Relaxed surfaces of LaRu2Si (Pnma)

Miller indices refer to the conventional cell with roughly a = 7.4 Å, b = 6.8 Å, c = 5.8 Å. A slab's termination, or an adsorbate's site, needn't be the most stable one. Unless it was free, the lattice is the bulk crystal's, which may come from another functional.

A (011) slab (8 La, 16 Ru and 8 Si atoms), relaxed in RPBE with the first 12 atoms held:
32
Lattice="7.434 0 0 0 8.9192 0 0 0 23.5188" pbc="T T F"
Si 0.795 0.726 10.011
Si 2.922 5.185 10.011
Ru 5.03 4.286 11.088
Ru 6.121 8.746 11.088
La 3.485 1.825 11.289
La 0.232 6.285 11.289
La 7.202 2.635 12.23
La 3.949 7.094 12.23
Ru 1.313 0.173 12.431
Ru 2.404 4.633 12.431
Si 4.512 3.734 13.507
Si 6.639 8.194 13.507
La 3.741 3.379 7.714
La 7.41 7.838 7.714
Ru 2.937 1.286 8.415
Ru 0.78 5.746 8.415
Ru 6.165 1.604 9.036
Ru 4.986 6.063 9.036
Si 6.504 4.034 9.157
Si 4.647 8.493 9.157
Ru 1.329 3.283 9.588
Ru 2.388 7.743 9.588
Ru 5.046 1.176 13.931
Ru 6.105 5.636 13.931
Si 2.787 0.426 14.362
Si 0.93 4.885 14.362
Ru 2.448 2.856 14.482
Ru 1.269 7.316 14.482
Ru 6.654 3.173 15.103
Ru 4.497 7.633 15.103
La 0.024 1.081 15.805
La 3.693 5.54 15.805

A (011) slab with N added as an adsorbate (8 La, 1 N, 16 Ru and 8 Si atoms), relaxed in RPBE with the first 18 atoms held:
33
Lattice="7.434 0 0 0 8.9192 0 0 0 23.5188" pbc="T T F"
La 3.741 3.379 6.464
La 7.41 7.838 6.464
Ru 2.937 1.286 7.165
Ru 0.78 5.746 7.165
Ru 6.165 1.604 7.786
Ru 4.986 6.063 7.786
Si 6.504 4.034 7.907
Si 4.647 8.493 7.907
Ru 1.329 3.283 8.338
Ru 2.388 7.743 8.338
Si 0.795 0.726 8.761
Si 2.922 5.185 8.761
Ru 5.03 4.286 9.838
Ru 6.121 8.746 9.838
La 3.485 1.825 10.039
La 0.232 6.285 10.039
La 7.202 2.635 10.98
La 3.949 7.094 10.98
Ru 1.377 0.02 11.038
Ru 2.379 4.401 11.083
Si 6.622 8.283 12.124
Si 4.636 4.136 12.223
Si 2.755 0.448 13.036
Si 0.934 5.087 12.973
Ru 6.018 5.94 13.215
Ru 1.152 7.478 13.248
Ru 2.31 2.995 13.305
Ru 4.597 2.207 13.686
Ru 4.933 8.509 13.703
Ru 6.814 3.393 14.045
La 0.136 1.144 14.628
N 5.067 6.843 14.614
La 3.326 5.352 14.838

A (011) slab (8 La, 16 Ru and 8 Si atoms), relaxed in RPBE with the first 18 atoms held:
32
Lattice="7.434 0 0 0 8.9192 0 0 0 23.5188" pbc="T T F"
La 3.741 3.379 6.464
La 7.41 7.838 6.464
Ru 2.937 1.286 7.165
Ru 0.78 5.746 7.165
Ru 6.165 1.604 7.786
Ru 4.986 6.063 7.786
Si 6.504 4.034 7.907
Si 4.647 8.493 7.907
Ru 1.329 3.283 8.338
Ru 2.388 7.743 8.338
Si 0.795 0.726 8.761
Si 2.922 5.185 8.761
Ru 5.03 4.286 9.838
Ru 6.121 8.746 9.838
La 3.485 1.825 10.039
La 0.232 6.285 10.039
La 7.202 2.635 10.98
La 3.949 7.094 10.98
Ru 1.333 0.008 11.051
Ru 2.339 4.401 11.066
Si 4.553 3.98 12.142
Si 6.626 8.236 12.168
Ru 6.052 5.8 12.839
Si 2.716 0.441 12.992
Si 0.993 5.062 13.085
Ru 2.377 3.012 13.307
Ru 1.148 7.457 13.334
Ru 4.853 8.493 13.646
Ru 4.623 2.113 13.651
Ru 6.785 3.337 14.041
La 3.853 5.592 14.57
La 0.147 1.13 14.65

A (011) slab (8 La, 16 Ru and 8 Si atoms), relaxed in RPBE with the first 18 atoms held:
32
Lattice="7.434 0 0 0 8.9192 0 0 0 23.5188" pbc="T T F"
La 3.741 3.379 6.464
La 7.41 7.838 6.464
Ru 2.937 1.286 7.165
Ru 0.78 5.746 7.165
Ru 6.165 1.604 7.786
Ru 4.986 6.063 7.786
Si 6.504 4.034 7.907
Si 4.647 8.493 7.907
Ru 1.329 3.283 8.338
Ru 2.388 7.743 8.338
Si 0.795 0.726 8.761
Si 2.922 5.185 8.761
Ru 5.03 4.286 9.838
Ru 6.121 8.746 9.838
La 3.485 1.825 10.039
La 0.232 6.285 10.039
La 7.202 2.635 10.98
La 3.949 7.094 10.98
Ru 2.39 4.389 11.014
Ru 1.327 8.85 11.014
Si 4.6 3.763 12.299
Si 6.552 8.223 12.297
Ru 5.008 1.256 12.71
Ru 6.14 5.718 12.713
Si 2.721 0.551 12.995
Si 0.996 5.013 13
Ru 2.456 2.997 13.227
Ru 1.256 7.457 13.23
Ru 6.782 3.239 13.847
Ru 4.37 7.699 13.853
La 0.038 1.143 14.567
La 3.686 5.604 14.571
